Relaxed surfaces of LaN (Fm-3m)

Miller indices refer to the conventional cell with roughly a = 5.3 Å. A slab's termination, or an adsorbate's site, needn't be the most stable one. Unless it was free, the lattice is the bulk crystal's, which may come from another functional.

A (100) slab (6 La and 6 N atoms), relaxed in r2SCAN with the first 4 atoms held:
12
Lattice="3.7513 0 0 0 3.7513 0 0 0 28.9029" pbc="T T F"
La 0 0 13.125
N 1.876 1.876 13.125
N 0 0 15.778
La 1.876 1.876 15.778
La 0 0 7.862
N 1.876 1.876 8.017
N 0 0 10.312
La 1.876 1.876 10.416
La 0 0 18.487
N 1.876 1.876 18.591
N 0 0 20.885
La 1.876 1.876 21.041

A (210) slab (13 La and 13 N atoms), relaxed in r2SCAN with the first 10 atoms held:
26
Lattice="5.3052 0 0 -2.6526 5.9313 0 0 0 29.8752" pbc="T T F"
N 0 3.559 12.565
La 2.653 3.559 12.565
N 0 0 13.751
La 2.653 0 13.751
La 0 2.373 14.938
N 2.653 2.373 14.938
N 0 4.745 16.124
La 2.653 4.745 16.124
N 0 1.186 17.31
La 2.653 1.186 17.31
La 0 0.197 7.937
N 2.653 0.21 8.171
N 0 2.15 9.145
La 2.653 2.309 9.091
La 0 4.683 10.004
N 2.653 4.885 9.959
La 0 1.166 11.402
N 2.653 1.332 11.374
N 2.653 3.413 18.502
La 0 3.579 18.473
La 0 0.062 19.872
N 0 5.791 19.917
N 0 2.595 20.73
La 2.653 2.436 20.784
N 2.653 4.535 21.704
La 0 4.548 21.939
